Relaxed structures from a DFT study of an adlayer of atomic Al on Rh(111)

They can include metastable forms and reference structures, such as a clean host or a free molecule. Learned potentials proposed many of the starting structures, and made any amorphous part.

A slab (Al8Rh64), relaxed in rev-vdW-DF2 with the first 32 atoms held:
72
Lattice="10.7803 0 0 -5.3901 9.336 0 0 0 22.5" pbc="T T F"
Rh 0 1.556 6
Rh 2.695 1.556 6
Rh 5.39 1.556 6
Rh 8.085 1.556 6
Rh -1.347 3.89 6
Rh 1.347 3.89 6
Rh 4.043 3.89 6
Rh 6.738 3.89 6
Rh -2.695 6.224 6
Rh 0 6.224 6
Rh 2.695 6.224 6
Rh 5.39 6.224 6
Rh -4.043 8.558 6
Rh -1.348 8.558 6
Rh 1.348 8.558 6
Rh 4.043 8.558 6
Rh 1.347 0.778 8.2
Rh 4.043 0.778 8.2
Rh 6.738 0.778 8.2
Rh 9.433 0.778 8.2
Rh 0 3.112 8.2
Rh 2.695 3.112 8.2
Rh 5.39 3.112 8.2
Rh 8.085 3.112 8.2
Rh -1.347 5.446 8.2
Rh 1.347 5.446 8.2
Rh 4.043 5.446 8.2
Rh 6.738 5.446 8.2
Rh -2.695 7.78 8.2
Rh 0 7.78 8.2
Rh 2.695 7.78 8.2
Rh 5.39 7.78 8.2
Rh 0 0 10.378
Rh 2.686 0.005 10.367
Rh 5.385 0.003 10.358
Rh -1.343 2.331 10.368
Rh 1.348 2.334 10.378
Rh 4.034 2.339 10.367
Rh 6.733 2.337 10.358
Rh 0.005 4.665 10.368
Rh 2.695 4.668 10.378
Rh 5.381 4.673 10.367
Rh 8.08 4.671 10.359
Rh -1.352 7.005 10.358
Rh 1.352 6.999 10.368
Rh 4.043 7.002 10.377
Rh 6.729 7.007 10.367
Rh 2.7 9.333 10.368
Rh 5.376 1.564 12.533
Rh 6.723 3.898 12.533
Rh -2.709 6.232 12.533
Rh -1.362 8.566 12.533
Rh 2.739 1.53 12.589
Rh -0.005 1.559 12.619
Rh 8.029 1.589 12.603
Rh -1.404 3.923 12.603
Rh 1.343 3.893 12.619
Rh 4.087 3.865 12.589
Rh 2.69 6.227 12.619
Rh 5.435 6.198 12.589
Rh -0.056 6.256 12.603
Rh -3.999 8.533 12.589
Rh 1.291 8.59 12.603
Rh 4.038 8.561 12.619
Al 7.96 0.072 14.56
Al 1.492 2.251 14.566
Al 9.31 2.405 14.561
Al 2.839 4.585 14.568
Al -0.124 4.74 14.561
Al 4.188 6.919 14.566
Al 1.223 7.074 14.561
Al -5.25 9.255 14.566

A slab (Al8Rh64), relaxed in rev-vdW-DF2 with the first 32 atoms held:
72
Lattice="10.7803 0 0 -5.3901 9.336 0 0 0 22.5" pbc="T T F"
Rh 0 1.556 6
Rh 2.695 1.556 6
Rh 5.39 1.556 6
Rh 8.085 1.556 6
Rh -1.347 3.89 6
Rh 1.347 3.89 6
Rh 4.043 3.89 6
Rh 6.738 3.89 6
Rh -2.695 6.224 6
Rh 0 6.224 6
Rh 2.695 6.224 6
Rh 5.39 6.224 6
Rh -4.043 8.558 6
Rh -1.348 8.558 6
Rh 1.348 8.558 6
Rh 4.043 8.558 6
Rh 1.347 0.778 8.2
Rh 4.043 0.778 8.2
Rh 6.738 0.778 8.2
Rh 9.433 0.778 8.2
Rh 0 3.112 8.2
Rh 2.695 3.112 8.2
Rh 5.39 3.112 8.2
Rh 8.085 3.112 8.2
Rh -1.347 5.446 8.2
Rh 1.347 5.446 8.2
Rh 4.043 5.446 8.2
Rh 6.738 5.446 8.2
Rh -2.695 7.78 8.2
Rh 0 7.78 8.2
Rh 2.695 7.78 8.2
Rh 5.39 7.78 8.2
Rh 2.703 -0.001 10.354
Rh 5.389 0.014 10.384
Rh 8.073 -0.001 10.354
Rh -1.338 2.334 10.382
Rh 1.339 2.334 10.38
Rh 4.044 2.333 10.372
Rh 6.736 2.332 10.37
Rh -0.001 4.669 10.37
Rh 2.7 4.67 10.368
Rh 5.391 4.669 10.357
Rh 8.08 4.67 10.366
Rh -1.348 7 10.373
Rh 1.351 7 10.372
Rh 4.045 6.998 10.378
Rh 6.736 6.997 10.379
Rh 5.389 9.332 10.364
Rh -2.674 6.229 12.541
Rh -0.007 6.232 12.546
Rh 2.661 6.231 12.541
Rh -0.005 1.555 12.592
Rh 2.69 1.573 12.565
Rh 5.383 1.594 12.591
Rh 8.078 1.572 12.561
Rh -1.36 3.922 12.639
Rh 1.342 3.925 12.637
Rh 4.021 3.909 12.591
Rh 6.742 3.908 12.599
Rh 5.385 6.237 12.636
Rh -1.363 8.531 12.629
Rh 1.36 8.532 12.632
Rh -4.051 8.552 12.588
Rh 4.044 8.555 12.594
Al 5.389 0.011 14.513
Al 2.578 0.071 14.525
Al 8.198 0.08 14.531
Al -0.012 3.109 14.548
Al 5.376 4.62 14.524
Al 5.387 7.848 14.544
Al 7.96 3.042 14.554
Al 2.798 3.051 14.551

A slab (Al10Rh64), relaxed in rev-vdW-DF2 with the first 32 atoms held:
74
Lattice="10.7803 0 0 -5.3901 9.336 0 0 0 22.5" pbc="T T F"
Rh 0 1.556 6
Rh 2.695 1.556 6
Rh 5.39 1.556 6
Rh 8.085 1.556 6
Rh -1.347 3.89 6
Rh 1.347 3.89 6
Rh 4.043 3.89 6
Rh 6.738 3.89 6
Rh -2.695 6.224 6
Rh 0 6.224 6
Rh 2.695 6.224 6
Rh 5.39 6.224 6
Rh -4.043 8.558 6
Rh -1.348 8.558 6
Rh 1.348 8.558 6
Rh 4.043 8.558 6
Rh 1.347 0.778 8.2
Rh 4.043 0.778 8.2
Rh 6.738 0.778 8.2
Rh 9.433 0.778 8.2
Rh 0 3.112 8.2
Rh 2.695 3.112 8.2
Rh 5.39 3.112 8.2
Rh 8.085 3.112 8.2
Rh -1.347 5.446 8.2
Rh 1.347 5.446 8.2
Rh 4.043 5.446 8.2
Rh 6.738 5.446 8.2
Rh -2.695 7.78 8.2
Rh 0 7.78 8.2
Rh 2.695 7.78 8.2
Rh 5.39 7.78 8.2
Rh 2.688 0.001 10.364
Rh 5.396 0.003 10.368
Rh 8.077 -0.001 10.359
Rh 1.337 2.333 10.363
Rh 4.045 2.345 10.369
Rh 6.737 2.337 10.379
Rh 9.423 2.338 10.373
Rh -0.007 4.669 10.364
Rh 2.701 4.671 10.369
Rh 5.382 4.667 10.359
Rh 8.078 4.664 10.376
Rh -1.358 7.001 10.363
Rh 1.35 7.013 10.369
Rh 4.042 7.005 10.379
Rh 6.727 7.006 10.373
Rh 5.382 9.332 10.376
Rh 4.04 3.901 12.548
Rh 1.345 8.569 12.548
Rh 5.354 1.546 12.602
Rh 8.066 1.53 12.607
Rh -0.001 1.563 12.624
Rh 2.722 1.584 12.588
Rh -1.341 3.902 12.615
Rh 1.384 3.907 12.588
Rh 6.695 3.907 12.609
Rh -2.696 6.231 12.624
Rh 2.659 6.215 12.602
Rh 5.372 6.198 12.606
Rh 0.027 6.252 12.588
Rh -4.036 8.57 12.615
Rh -1.312 8.575 12.587
Rh 4 8.574 12.61
Al 6.6 2.263 14.511
Al 3.908 6.927 14.51
Al 2.904 0.123 14.572
Al 9.378 2.297 14.589
Al 1.52 2.438 14.585
Al 8.03 4.643 14.593
Al 0.207 4.79 14.573
Al 6.684 6.966 14.589
Al -1.173 7.106 14.584
Al 5.334 9.31 14.592

A slab (Al10Rh64), relaxed in rev-vdW-DF2 with the first 32 atoms held:
74
Lattice="10.7803 0 0 -5.3901 9.336 0 0 0 22.5" pbc="T T F"
Rh 0 1.556 6
Rh 2.695 1.556 6
Rh 5.39 1.556 6
Rh 8.085 1.556 6
Rh -1.347 3.89 6
Rh 1.347 3.89 6
Rh 4.043 3.89 6
Rh 6.738 3.89 6
Rh -2.695 6.224 6
Rh 0 6.224 6
Rh 2.695 6.224 6
Rh 5.39 6.224 6
Rh -4.043 8.558 6
Rh -1.348 8.558 6
Rh 1.348 8.558 6
Rh 4.043 8.558 6
Rh 1.347 0.778 8.2
Rh 4.043 0.778 8.2
Rh 6.738 0.778 8.2
Rh 9.433 0.778 8.2
Rh 0 3.112 8.2
Rh 2.695 3.112 8.2
Rh 5.39 3.112 8.2
Rh 8.085 3.112 8.2
Rh -1.347 5.446 8.2
Rh 1.347 5.446 8.2
Rh 4.043 5.446 8.2
Rh 6.738 5.446 8.2
Rh -2.695 7.78 8.2
Rh 0 7.78 8.2
Rh 2.695 7.78 8.2
Rh 5.39 7.78 8.2
Rh -0.004 0.008 10.366
Rh -1.34 2.33 10.363
Rh 1.339 2.333 10.366
Rh 4.04 2.341 10.367
Rh 6.736 2.336 10.369
Rh -0.007 4.683 10.356
Rh 2.696 4.677 10.363
Rh 5.396 4.665 10.389
Rh 8.083 4.669 10.369
Rh -1.34 7.008 10.374
Rh 1.348 7.002 10.379
Rh 4.035 6.996 10.363
Rh 6.731 7.001 10.367
Rh -2.683 9.329 10.356
Rh -0.002 9.326 10.374
Rh 2.678 9.334 10.356
Rh 5.386 1.572 12.547
Rh -2.711 6.22 12.547
Rh -0.009 1.561 12.571
Rh 2.674 1.571 12.567
Rh 8.091 1.562 12.571
Rh -1.35 3.882 12.571
Rh 1.355 3.902 12.578
Rh 0.021 6.22 12.646
Rh 2.691 6.226 12.551
Rh 1.361 8.542 12.646
Rh 4.036 8.545 12.578
Rh -4.066 8.569 12.567
Rh 4.019 3.908 12.651
Rh 6.734 3.892 12.715
Rh 5.363 6.235 12.651
Rh -1.362 8.566 12.704
Al 2.455 0.139 14.558
Al 5.457 0.13 14.57
Al 8.245 0.056 14.553
Al 5.304 2.991 14.596
Al 8.326 2.973 14.58
Al 2.513 3.054 14.573
Al 0.031 4.501 14.553
Al 6.799 5.582 14.596
Al -1.427 6.879 14.571
Al 5.349 7.967 14.573

A slab (Al10Rh64), relaxed in rev-vdW-DF2 with the first 32 atoms held:
74
Lattice="10.7803 0 0 -5.3901 9.336 0 0 0 22.5" pbc="T T F"
Rh 0 1.556 6
Rh 2.695 1.556 6
Rh 5.39 1.556 6
Rh 8.085 1.556 6
Rh -1.347 3.89 6
Rh 1.347 3.89 6
Rh 4.043 3.89 6
Rh 6.738 3.89 6
Rh -2.695 6.224 6
Rh 0 6.224 6
Rh 2.695 6.224 6
Rh 5.39 6.224 6
Rh -4.043 8.558 6
Rh -1.348 8.558 6
Rh 1.348 8.558 6
Rh 4.043 8.558 6
Rh 1.347 0.778 8.2
Rh 4.043 0.778 8.2
Rh 6.738 0.778 8.2
Rh 9.433 0.778 8.2
Rh 0 3.112 8.2
Rh 2.695 3.112 8.2
Rh 5.39 3.112 8.2
Rh 8.085 3.112 8.2
Rh -1.347 5.446 8.2
Rh 1.347 5.446 8.2
Rh 4.043 5.446 8.2
Rh 6.738 5.446 8.2
Rh -2.695 7.78 8.2
Rh 0 7.78 8.2
Rh 2.695 7.78 8.2
Rh 5.39 7.78 8.2
Rh 2.7 0.008 10.371
Rh 5.384 0.002 10.375
Rh 8.075 0.004 10.375
Rh 10.77 -0.001 10.361
Rh 1.35 2.339 10.36
Rh 4.038 2.334 10.375
Rh 6.732 2.335 10.37
Rh 9.423 2.335 10.366
Rh 0.005 4.675 10.364
Rh 2.695 4.67 10.365
Rh 5.384 4.664 10.376
Rh 8.077 4.666 10.366
Rh -1.347 7.009 10.364
Rh 1.346 7.006 10.364
Rh 4.036 7.004 10.373
Rh 6.729 7.001 10.359
Rh 1.34 3.913 12.545
Rh 0.006 6.224 12.545
Rh 0.025 1.582 12.585
Rh 2.652 1.555 12.595
Rh 5.368 1.554 12.618
Rh 8.088 1.566 12.618
Rh -1.305 3.917 12.601
Rh 3.996 3.913 12.612
Rh 6.74 3.9 12.619
Rh -2.659 6.24 12.586
Rh 2.642 6.208 12.589
Rh 5.391 6.231 12.63
Rh -1.38 8.54 12.595
Rh 1.335 8.526 12.612
Rh -4.021 8.575 12.574
Rh 4.043 8.566 12.63
Al 3.836 2.326 14.544
Al -0.113 9.165 14.546
Al 0.223 0.127 14.578
Al 6.718 2.323 14.61
Al -1.174 2.431 14.578
Al 5.324 4.658 14.605
Al -2.527 4.774 14.576
Al 3.909 6.925 14.565
Al -3.827 7.134 14.575
Al 2.651 9.283 14.606

A slab (Al10Rh64), relaxed in rev-vdW-DF2 with the first 32 atoms held:
74
Lattice="10.7803 0 0 -5.3901 9.336 0 0 0 22.5" pbc="T T F"
Rh 0 1.556 6
Rh 2.695 1.556 6
Rh 5.39 1.556 6
Rh 8.085 1.556 6
Rh -1.347 3.89 6
Rh 1.347 3.89 6
Rh 4.043 3.89 6
Rh 6.738 3.89 6
Rh -2.695 6.224 6
Rh 0 6.224 6
Rh 2.695 6.224 6
Rh 5.39 6.224 6
Rh -4.043 8.558 6
Rh -1.348 8.558 6
Rh 1.348 8.558 6
Rh 4.043 8.558 6
Rh 1.347 0.778 8.2
Rh 4.043 0.778 8.2
Rh 6.738 0.778 8.2
Rh 9.433 0.778 8.2
Rh 0 3.112 8.2
Rh 2.695 3.112 8.2
Rh 5.39 3.112 8.2
Rh 8.085 3.112 8.2
Rh -1.347 5.446 8.2
Rh 1.347 5.446 8.2
Rh 4.043 5.446 8.2
Rh 6.738 5.446 8.2
Rh -2.695 7.78 8.2
Rh 0 7.78 8.2
Rh 2.695 7.78 8.2
Rh 5.39 7.78 8.2
Rh 0.003 0.006 10.37
Rh 2.704 0.004 10.364
Rh 5.379 0.004 10.363
Rh 8.08 0.005 10.369
Rh 1.34 2.322 10.366
Rh 4.042 2.34 10.372
Rh 6.744 2.322 10.37
Rh 9.433 2.329 10.36
Rh 0.004 4.671 10.375
Rh 2.706 4.666 10.361
Rh 5.378 4.667 10.359
Rh 8.077 4.67 10.373
Rh -1.35 7.006 10.367
Rh 1.35 7 10.373
Rh 4.04 7.023 10.375
Rh 6.73 7 10.373
Rh -0.004 1.555 12.627
Rh 2.708 1.563 12.619
Rh 5.366 1.567 12.615
Rh 8.079 1.555 12.629
Rh -1.355 3.903 12.558
Rh 1.374 3.903 12.571
Rh 4.035 3.897 12.559
Rh 6.698 3.904 12.572
Rh -2.699 6.222 12.626
Rh -0.01 6.221 12.628
Rh 2.698 6.223 12.623
Rh 5.376 6.226 12.626
Rh -1.351 8.538 12.633
Rh -4.059 8.557 12.562
Rh 1.351 8.557 12.563
Rh 4.036 8.566 12.623
Al -1.349 2.389 14.542
Al -2.763 9.245 14.55
Al 0.061 9.254 14.549
Al 1.425 2.438 14.551
Al 6.656 2.437 14.551
Al -1.362 5.404 14.566
Al 1.41 5.353 14.574
Al 6.648 5.353 14.576
Al 2.624 7.875 14.571
Al 5.441 7.88 14.573

A slab (Al12Rh64), relaxed in rev-vdW-DF2 with the first 32 atoms held:
76
Lattice="10.7803 0 0 -5.3901 9.336 0 0 0 22.5" pbc="T T F"
Rh 0 1.556 6
Rh 2.695 1.556 6
Rh 5.39 1.556 6
Rh 8.085 1.556 6
Rh -1.347 3.89 6
Rh 1.347 3.89 6
Rh 4.043 3.89 6
Rh 6.738 3.89 6
Rh -2.695 6.224 6
Rh 0 6.224 6
Rh 2.695 6.224 6
Rh 5.39 6.224 6
Rh -4.043 8.558 6
Rh -1.348 8.558 6
Rh 1.348 8.558 6
Rh 4.043 8.558 6
Rh 1.347 0.778 8.2
Rh 4.043 0.778 8.2
Rh 6.738 0.778 8.2
Rh 9.433 0.778 8.2
Rh 0 3.112 8.2
Rh 2.695 3.112 8.2
Rh 5.39 3.112 8.2
Rh 8.085 3.112 8.2
Rh -1.347 5.446 8.2
Rh 1.347 5.446 8.2
Rh 4.043 5.446 8.2
Rh 6.738 5.446 8.2
Rh -2.695 7.78 8.2
Rh 0 7.78 8.2
Rh 2.695 7.78 8.2
Rh 5.39 7.78 8.2
Rh 2.688 0.005 10.362
Rh 5.388 0.001 10.362
Rh 8.085 0.005 10.358
Rh 10.771 0 10.372
Rh 1.337 2.333 10.363
Rh 4.041 2.344 10.355
Rh 6.742 2.336 10.375
Rh 9.424 2.335 10.371
Rh -0.003 4.668 10.364
Rh 2.7 4.667 10.357
Rh 5.378 4.666 10.351
Rh 8.082 4.671 10.365
Rh -1.351 7.006 10.368
Rh 1.343 7.006 10.363
Rh 4.041 7.012 10.37
Rh 6.733 7.005 10.365
Rh 8.054 1.543 12.621
Rh -0.011 1.561 12.64
Rh 2.712 1.59 12.587
Rh 5.357 1.587 12.609
Rh -1.354 3.89 12.612
Rh 1.379 3.901 12.585
Rh 4.034 3.898 12.558
Rh 6.693 3.913 12.596
Rh -2.7 6.23 12.626
Rh 0.012 6.229 12.631
Rh 2.697 6.201 12.61
Rh 5.378 6.195 12.593
Rh -4.056 8.57 12.611
Rh -1.345 8.58 12.632
Rh 1.359 8.575 12.573
Rh 4.004 8.56 12.617
Al 2.711 0.096 14.599
Al 5.52 0.07 14.595
Al 9.347 2.261 14.611
Al 1.527 2.444 14.593
Al 6.577 2.446 14.58
Al 0.087 4.644 14.597
Al 8.031 4.644 14.606
Al 4.054 6.815 14.579
Al 6.686 6.975 14.604
Al 1.466 7.092 14.595
Al 5.279 9.306 14.612
Al -1.317 7.027 14.654

A slab (Al12Rh64), relaxed in rev-vdW-DF2 with the first 32 atoms held:
76
Lattice="10.7803 0 0 -5.3901 9.336 0 0 0 22.5" pbc="T T F"
Rh 0 1.556 6
Rh 2.695 1.556 6
Rh 5.39 1.556 6
Rh 8.085 1.556 6
Rh -1.347 3.89 6
Rh 1.347 3.89 6
Rh 4.043 3.89 6
Rh 6.738 3.89 6
Rh -2.695 6.224 6
Rh 0 6.224 6
Rh 2.695 6.224 6
Rh 5.39 6.224 6
Rh -4.043 8.558 6
Rh -1.348 8.558 6
Rh 1.348 8.558 6
Rh 4.043 8.558 6
Rh 1.347 0.778 8.2
Rh 4.043 0.778 8.2
Rh 6.738 0.778 8.2
Rh 9.433 0.778 8.2
Rh 0 3.112 8.2
Rh 2.695 3.112 8.2
Rh 5.39 3.112 8.2
Rh 8.085 3.112 8.2
Rh -1.347 5.446 8.2
Rh 1.347 5.446 8.2
Rh 4.043 5.446 8.2
Rh 6.738 5.446 8.2
Rh -2.695 7.78 8.2
Rh 0 7.78 8.2
Rh 2.695 7.78 8.2
Rh 5.39 7.78 8.2
Rh 5.388 0.003 10.36
Rh 8.078 0.004 10.361
Rh 1.343 2.349 10.351
Rh 4.039 2.339 10.361
Rh 6.733 2.337 10.399
Rh 9.426 2.338 10.361
Rh 0.004 4.676 10.371
Rh 2.682 4.675 10.371
Rh 5.384 4.668 10.361
Rh 8.082 4.669 10.36
Rh -4.046 7.013 10.359
Rh -1.341 6.998 10.354
Rh 1.343 6.995 10.371
Rh 4.027 6.999 10.351
Rh -5.388 9.335 10.364
Rh -2.707 9.334 10.359
Rh -0.009 1.55 12.568
Rh 2.685 1.55 12.566
Rh -1.367 3.89 12.554
Rh 4.042 3.89 12.562
Rh -2.713 6.236 12.567
Rh 5.39 6.235 12.566
Rh -4.053 8.564 12.59
Rh -1.367 8.568 12.567
Rh 1.337 8.575 12.554
Rh 4.043 8.569 12.567
Rh 5.364 1.551 12.694
Rh 8.094 1.551 12.705
Rh 1.339 3.874 12.682
Rh 6.729 3.915 12.695
Rh -0.027 6.24 12.688
Rh 2.705 6.239 12.682
Al 3.755 0.623 14.6
Al 6.719 0.627 14.632
Al 9.691 0.629 14.602
Al 1.339 2.047 14.582
Al 5.247 3.195 14.632
Al 8.207 3.204 14.632
Al -0.137 4.589 14.609
Al 2.816 4.598 14.612
Al 6.728 5.774 14.6
Al -1.599 7.147 14.582
Al 1.347 7.16 14.609
Al 4.287 7.154 14.582

A slab (Al12Rh64), relaxed in rev-vdW-DF2 with the first 32 atoms held:
76
Lattice="10.7803 0 0 -5.3901 9.336 0 0 0 22.5" pbc="T T F"
Rh 0 1.556 6
Rh 2.695 1.556 6
Rh 5.39 1.556 6
Rh 8.085 1.556 6
Rh -1.347 3.89 6
Rh 1.347 3.89 6
Rh 4.043 3.89 6
Rh 6.738 3.89 6
Rh -2.695 6.224 6
Rh 0 6.224 6
Rh 2.695 6.224 6
Rh 5.39 6.224 6
Rh -4.043 8.558 6
Rh -1.348 8.558 6
Rh 1.348 8.558 6
Rh 4.043 8.558 6
Rh 1.347 0.778 8.2
Rh 4.043 0.778 8.2
Rh 6.738 0.778 8.2
Rh 9.433 0.778 8.2
Rh 0 3.112 8.2
Rh 2.695 3.112 8.2
Rh 5.39 3.112 8.2
Rh 8.085 3.112 8.2
Rh -1.347 5.446 8.2
Rh 1.347 5.446 8.2
Rh 4.043 5.446 8.2
Rh 6.738 5.446 8.2
Rh -2.695 7.78 8.2
Rh 0 7.78 8.2
Rh 2.695 7.78 8.2
Rh 5.39 7.78 8.2
Rh 2.691 0 10.36
Rh 5.39 0.004 10.354
Rh 8.081 0.001 10.374
Rh 10.774 0.004 10.374
Rh 1.338 2.337 10.361
Rh 4.045 2.346 10.358
Rh 6.73 2.333 10.369
Rh 9.426 2.337 10.368
Rh -0.005 4.669 10.367
Rh 2.7 4.664 10.357
Rh 5.378 4.667 10.352
Rh 8.079 4.666 10.362
Rh -1.355 7.002 10.363
Rh 1.347 7.006 10.371
Rh 4.04 7.009 10.371
Rh 6.73 7.008 10.37
Rh 5.341 1.55 12.6
Rh 0 1.573 12.625
Rh 2.718 1.587 12.572
Rh 8.048 1.572 12.629
Rh -1.356 3.896 12.619
Rh 1.378 3.906 12.591
Rh 4.038 3.896 12.572
Rh 6.688 3.904 12.584
Rh -2.707 6.227 12.631
Rh 0.002 6.234 12.642
Rh 2.699 6.194 12.597
Rh 5.386 6.2 12.593
Rh -4.035 8.578 12.627
Rh -1.331 8.577 12.581
Rh 1.318 8.577 12.593
Rh 4.029 8.56 12.643
Al 0.009 0.02 14.624
Al 7.958 0.043 14.612
Al 2.951 0.178 14.585
Al 9.406 2.323 14.635
Al 1.57 2.447 14.586
Al 6.4 2.423 14.569
Al 0.072 4.646 14.613
Al 7.974 4.631 14.602
Al 4.05 6.774 14.579
Al 1.414 7.022 14.59
Al 6.689 7.003 14.614
Al -1.327 7.098 14.621

A slab (Al12Rh64), relaxed in rev-vdW-DF2 with the first 32 atoms held:
76
Lattice="10.7803 0 0 -5.3901 9.336 0 0 0 22.5" pbc="T T F"
Rh 0 1.556 6
Rh 2.695 1.556 6
Rh 5.39 1.556 6
Rh 8.085 1.556 6
Rh -1.347 3.89 6
Rh 1.347 3.89 6
Rh 4.043 3.89 6
Rh 6.738 3.89 6
Rh -2.695 6.224 6
Rh 0 6.224 6
Rh 2.695 6.224 6
Rh 5.39 6.224 6
Rh -4.043 8.558 6
Rh -1.348 8.558 6
Rh 1.348 8.558 6
Rh 4.043 8.558 6
Rh 1.347 0.778 8.2
Rh 4.043 0.778 8.2
Rh 6.738 0.778 8.2
Rh 9.433 0.778 8.2
Rh 0 3.112 8.2
Rh 2.695 3.112 8.2
Rh 5.39 3.112 8.2
Rh 8.085 3.112 8.2
Rh -1.347 5.446 8.2
Rh 1.347 5.446 8.2
Rh 4.043 5.446 8.2
Rh 6.738 5.446 8.2
Rh -2.695 7.78 8.2
Rh 0 7.78 8.2
Rh 2.695 7.78 8.2
Rh 5.39 7.78 8.2
Rh 1.336 7 10.349
Rh 5.383 0.002 10.356
Rh 8.085 0.003 10.362
Rh 10.77 0.001 10.379
Rh -1.345 2.34 10.367
Rh 1.34 2.332 10.354
Rh 4.038 2.34 10.375
Rh 6.727 2.336 10.366
Rh -2.692 4.675 10.366
Rh -0.012 4.675 10.366
Rh 2.689 4.667 10.362
Rh 5.386 4.669 10.363
Rh -4.038 7.008 10.368
Rh -1.353 7.003 10.375
Rh 4.043 7.007 10.355
Rh -2.7 9.329 10.356
Rh 8.063 1.548 12.573
Rh -0.009 1.565 12.627
Rh 2.692 1.577 12.562
Rh 1.353 3.884 12.56
Rh 6.717 3.892 12.562
Rh 2.697 6.229 12.566
Rh 5.371 6.229 12.559
Rh 4.01 8.55 12.601
Rh -1.342 8.585 12.59
Rh 1.334 8.578 12.566
Rh 5.387 1.556 12.652
Rh -1.35 3.887 12.664
Rh 4.032 3.901 12.726
Rh -2.705 6.228 12.656
Rh 0.024 6.24 12.668
Rh -4.049 8.576 12.665
Al 2.845 0.192 14.579
Al 6.828 0.675 14.581
Al 9.31 2.212 14.602
Al 2.491 2.998 14.601
Al 5.501 3.123 14.618
Al 0.172 4.608 14.606
Al 7.961 4.589 14.61
Al 4.029 5.709 14.596
Al 6.584 6.952 14.613
Al -1.276 7.109 14.613
Al 1.657 7.201 14.588
Al 5.272 9.3 14.585

A slab (Al14Rh64), relaxed in rev-vdW-DF2 with the first 32 atoms held:
78
Lattice="10.7803 0 0 -5.3901 9.336 0 0 0 22.5" pbc="T T F"
Rh 0 1.556 6
Rh 2.695 1.556 6
Rh 5.39 1.556 6
Rh 8.085 1.556 6
Rh -1.347 3.89 6
Rh 1.347 3.89 6
Rh 4.043 3.89 6
Rh 6.738 3.89 6
Rh -2.695 6.224 6
Rh 0 6.224 6
Rh 2.695 6.224 6
Rh 5.39 6.224 6
Rh -4.043 8.558 6
Rh -1.348 8.558 6
Rh 1.348 8.558 6
Rh 4.043 8.558 6
Rh 1.347 0.778 8.2
Rh 4.043 0.778 8.2
Rh 6.738 0.778 8.2
Rh 9.433 0.778 8.2
Rh 0 3.112 8.2
Rh 2.695 3.112 8.2
Rh 5.39 3.112 8.2
Rh 8.085 3.112 8.2
Rh -1.347 5.446 8.2
Rh 1.347 5.446 8.2
Rh 4.043 5.446 8.2
Rh 6.738 5.446 8.2
Rh -2.695 7.78 8.2
Rh 0 7.78 8.2
Rh 2.695 7.78 8.2
Rh 5.39 7.78 8.2
Rh -2.694 4.665 10.339
Rh 5.384 4.664 10.339
Rh -4.045 7.006 10.339
Rh 1.344 2.333 10.373
Rh 4.04 2.334 10.369
Rh 6.735 2.325 10.352
Rh 9.429 2.333 10.37
Rh -0.004 4.667 10.369
Rh 2.693 4.666 10.369
Rh -1.343 7.005 10.351
Rh 1.346 7.003 10.372
Rh 4.032 7.005 10.352
Rh -2.698 9.334 10.369
Rh -0.001 9.333 10.372
Rh 2.69 9.333 10.373
Rh 5.388 9.334 10.37
Rh -0.011 1.551 12.633
Rh 2.695 1.55 12.631
Rh 5.392 1.573 12.644
Rh 8.071 1.573 12.644
Rh -1.373 3.898 12.601
Rh 1.342 3.894 12.632
Rh 4.056 3.9 12.602
Rh 6.732 3.919 12.552
Rh -2.728 6.206 12.55
Rh -0.027 6.219 12.645
Rh 2.711 6.218 12.643
Rh 5.412 6.206 12.55
Rh -4.048 8.533 12.599
Rh -1.366 8.538 12.645
Rh 4.05 8.538 12.646
Rh 1.342 8.555 12.648
Al -1.373 2.391 14.644
Al 4.06 2.39 14.643
Al 6.734 2.604 14.616
Al -0.064 4.656 14.644
Al 2.751 4.655 14.646
Al 6.732 5.445 14.563
Al -1.588 6.862 14.615
Al 4.274 6.862 14.616
Al -5.354 9.287 14.644
Al -2.739 9.286 14.643
Al 5.362 0.011 14.652
Al 8.104 0.012 14.654
Al 1.344 2.332 14.653
Al 1.344 6.973 14.655

A slab (Al14Rh64), relaxed in rev-vdW-DF2 with the first 32 atoms held:
78
Lattice="10.7803 0 0 -5.3901 9.336 0 0 0 22.5" pbc="T T F"
Rh 0 1.556 6
Rh 2.695 1.556 6
Rh 5.39 1.556 6
Rh 8.085 1.556 6
Rh -1.347 3.89 6
Rh 1.347 3.89 6
Rh 4.043 3.89 6
Rh 6.738 3.89 6
Rh -2.695 6.224 6
Rh 0 6.224 6
Rh 2.695 6.224 6
Rh 5.39 6.224 6
Rh -4.043 8.558 6
Rh -1.348 8.558 6
Rh 1.348 8.558 6
Rh 4.043 8.558 6
Rh 1.347 0.778 8.2
Rh 4.043 0.778 8.2
Rh 6.738 0.778 8.2
Rh 9.433 0.778 8.2
Rh 0 3.112 8.2
Rh 2.695 3.112 8.2
Rh 5.39 3.112 8.2
Rh 8.085 3.112 8.2
Rh -1.347 5.446 8.2
Rh 1.347 5.446 8.2
Rh 4.043 5.446 8.2
Rh 6.738 5.446 8.2
Rh -2.695 7.78 8.2
Rh 0 7.78 8.2
Rh 2.695 7.78 8.2
Rh 5.39 7.78 8.2
Rh 8.08 0.004 10.345
Rh 2.69 0.005 10.365
Rh 10.776 0 10.358
Rh 1.339 2.339 10.362
Rh 4.039 2.339 10.364
Rh 6.736 2.338 10.364
Rh 9.422 2.338 10.362
Rh -0.002 4.666 10.361
Rh 2.69 4.674 10.351
Rh 5.382 4.668 10.362
Rh 8.08 4.674 10.365
Rh -1.353 7.005 10.368
Rh 1.344 7.009 10.363
Rh 4.034 7.009 10.363
Rh 6.731 7.005 10.368
Rh -0.006 9.334 10.36
Rh 8.074 1.536 12.598
Rh -0.02 1.56 12.624
Rh 2.684 1.578 12.637
Rh 5.388 1.559 12.623
Rh -1.354 3.895 12.62
Rh 1.361 3.907 12.591
Rh 4.009 3.909 12.589
Rh 6.725 3.895 12.623
Rh -2.706 6.234 12.629
Rh 0.008 6.231 12.627
Rh 2.685 6.216 12.624
Rh 5.36 6.232 12.633
Rh -4.056 8.566 12.623
Rh -1.352 8.567 12.625
Rh 1.363 8.573 12.59
Rh 4.006 8.576 12.583
Al 6.775 2.292 14.626
Al 9.379 2.293 14.624
Al 1.339 2.396 14.633
Al 4.035 2.399 14.63
Al 0.072 4.669 14.618
Al 5.302 4.67 14.619
Al 8.078 4.667 14.65
Al 1.403 7.054 14.624
Al 3.97 7.059 14.621
Al 0.075 9.328 14.622
Al 5.301 9.327 14.618
Al 2.688 0.017 14.654
Al -1.329 7.001 14.663
Al 6.704 7.002 14.665
